Relaxed structures: amorphous Ta72Al28 oxide

A learned potential made each cell by melting and quenching, and DFT then relaxed it at 0 K.

A cell of the glass, with its volume free (Al9O71Ta23), relaxed in r2SCAN+rVV10:
103
Lattice="11.1696 0 0 0 11.1696 0 0 0 11.1696" pbc="T T T"
O 0.277 0.296 0.098
Ta 2.178 3.582 0.101
Al 10.129 5.062 0.183
Al 8.723 9.295 0.245
O 4.043 3.263 0.331
Ta 4.055 9.942 0.617
O 3.305 7.948 0.661
O 5.302 0.196 0.815
O 9.759 3.489 0.958
O 1.064 7.712 1.006
O 6.074 4.962 1.077
O 9.843 6.354 1.288
Ta 7.064 0.271 1.51
O 1.418 2.783 1.544
O 10.093 9.309 1.462
O 7.383 9.333 1.601
Al 10.728 11.012 1.679
O 2.445 10.131 1.848
O 7.067 2.087 1.898
Al 10.706 7.675 1.918
O 9.178 0.728 1.99
O 4.721 9.118 2.316
Ta 8.945 2.719 2.374
Ta 2.478 8.206 2.454
O 3.761 1.089 2.831
O 6.259 6.883 2.932
O 4.472 4.124 2.985
Ta 6.235 5.009 2.965
O 0.582 0.17 3.084
O 7.942 4.235 3.066
Al 0.837 3.097 3.171
O 1.126 4.836 3.172
Ta 6.5 8.751 3.214
O 0.731 7.593 3.306
O 6.574 10.858 3.404
O 3.461 6.987 3.544
O 10.359 2.753 3.561
Ta 2.392 0.115 3.682
O 8.196 8.447 3.943
Ta 3.963 2.682 4.039
O 1.999 2.231 4.129
O 2.699 9.326 4.151
O 5.668 2.201 4.535
Ta 0.612 5.822 4.655
Al 6.612 0.792 4.797
O 10.082 6.619 4.827
O 6.183 5.062 4.946
O 8.306 1.15 4.971
O 10.357 9.714 5.137
O 5.428 8.674 5.179
Ta 3.512 7.732 5.348
O 3.265 0.499 5.376
O 3.644 3.795 5.63
Ta 9.27 8.131 5.614
O 0.273 4.294 5.719
O 1.953 6.582 5.657
Ta 9.606 0.121 5.863
O 11.056 1.385 5.916
O 7.945 9.794 6.021
O 7.787 6.97 6.112
O 5.818 0.153 6.243
O 4.454 6.468 6.375
Ta 6.333 5.936 6.565
O 2.61 8.792 6.674
Ta 6.313 9.55 6.901
Al 4.034 0.446 6.966
Ta 11.161 2.876 7.052
O 9.944 8.159 7.373
O 9.466 3.431 7.457
Ta 3.505 3.581 7.478
O 9.341 0.001 7.645
O 7.025 4.591 7.646
O 4.388 2.006 7.691
O 1.663 3.552 7.82
O 6.126 7.719 7.779
O 4.544 10.051 7.825
O 2.474 0.263 8.004
Ta 2.742 9.476 8.403
O 0.036 1.627 8.619
O 7.14 9.883 8.622
O 4.352 4.669 8.685
O 0.826 9.813 8.776
Ta 8.11 3.514 8.938
Al 10.624 8.658 8.908
Al 8.477 11.052 9.242
O 8.282 1.698 9.251
O 2.841 7.783 9.274
Ta 1.159 0.546 9.636
O 0.247 7.287 9.695
Ta 6.446 8.033 9.692
O 9.121 4.687 9.936
O 9.61 9.721 9.863
O 6.46 3.54 9.96
O 2.114 2.172 10.069
O 5.653 6.437 10.135
O 2.862 10.458 10.337
O 5.271 9.158 10.536
Ta 5.12 4.625 10.64
Ta 1.835 6.881 10.633
O 8.022 7.872 10.602
O 3.111 5.399 10.884
O 0.743 4.998 10.951
O 7.898 10.932 11.017

A cell of the glass, with its volume free (Al9O71Ta23), relaxed in r2SCAN+rVV10:
103
Lattice="11.2541 0 0 0 11.2541 0 0 0 11.2541" pbc="T T T"
O 10.691 0.05 0.239
O 8.189 0.776 0.173
O 10.236 8.658 0.208
Ta 9.016 10.255 0.241
O 1.652 7.556 0.344
O 7.212 9.332 0.408
Ta 5.419 9.589 0.361
O 5.502 0.338 0.452
Ta 6.72 1.821 0.457
O 6.232 5.271 0.632
Ta 2.332 3.848 0.865
O 7.924 3.505 1.047
O 3.33 5.658 0.964
O 1.139 2.065 1.227
O 0.995 5.002 1.482
O 5.916 2.583 2.134
Ta 1.712 6.821 2.093
O 4.948 9.369 2.124
O 8.66 10.57 2.237
O 3.224 2.887 2.257
Ta 7.189 4.578 2.521
O 0.917 8.538 2.535
O 8.551 5.821 2.706
O 0.265 0.047 2.935
Al 1.242 1.496 2.894
O 3.26 7.564 2.923
Ta 4.554 1.835 3.281
O 5.533 5.337 3.288
O 0.195 6.301 3.388
O 9.688 8.422 3.396
O 5.296 0.168 3.464
O 2.518 5.314 3.561
Ta 0.001 9.655 3.716
O 2.684 0.832 3.76
O 0.702 2.855 3.828
Al 5.082 9.682 3.918
Ta 8.232 10.686 4.024
O 7.613 3.721 4.094
Ta 4.169 6.342 4.076
Ta 9.614 6.738 4.22
Ta 0.829 4.622 4.334
O 7.675 1.086 4.516
O 5.177 7.927 4.56
O 6.822 9.586 4.697
O 4.914 2.644 4.858
O 9.818 10.472 4.902
O 10.227 4.875 5.043
O 7.899 6.944 5.011
O 1.283 9.686 5.074
O 3.989 10.197 5.328
Al 7.79 2.58 5.379
Ta 2.426 11.209 5.519
O 10.541 7.448 5.752
O 3.672 6.094 5.854
O 9.434 2.495 6.031
O 1.519 4.692 6.002
Ta 6.703 7.996 6.025
O 0.667 0.799 6.129
O 3.148 1.555 6.273
Al 9.883 4.211 6.7
O 6.113 6.311 6.746
O 6.706 2.816 6.781
Ta 4.805 2.167 6.94
O 5.636 0.354 7.143
O 8.259 4.72 7.118
Ta 10.501 1.277 7.178
O 4.648 4.133 7.248
O 5.258 8.681 7.247
O 7.993 8.683 7.159
Al 11.144 7.082 7.342
O 9.393 11.089 7.373
Ta 2.819 5.47 7.495
Ta 6.489 4.747 7.616
O 2.67 10.599 7.624
O 1.603 6.898 7.692
O 10.594 5.463 7.794
Ta 4.59 10.248 7.868
O 10.604 3.112 8.029
Al 9.203 9.495 8.114
O 2.244 3.872 8.261
O 10.545 8.331 8.481
O 4.232 1.949 8.684
O 0.163 0.724 8.866
Al 1.704 11.051 9.046
O 3.785 6.024 9.11
O 6.315 5.269 9.44
Al 2.897 2.784 9.487
Ta 10.657 4.482 9.562
O 8.747 10.028 9.692
O 4.74 10.067 9.695
O 1.345 9.572 9.841
O 2.192 1.174 10.077
O 8.939 4.918 10.052
O 0.123 6.151 10.105
O 6.648 2.837 10.184
Ta 0.329 8.076 10.337
O 10.146 2.733 10.526
O 1.221 3.509 10.458
Al 7.388 4.424 10.734
Ta 0.265 1.562 10.8
O 3.76 3.74 10.762
Ta 4.667 5.879 10.81
O 4.927 7.697 11.083
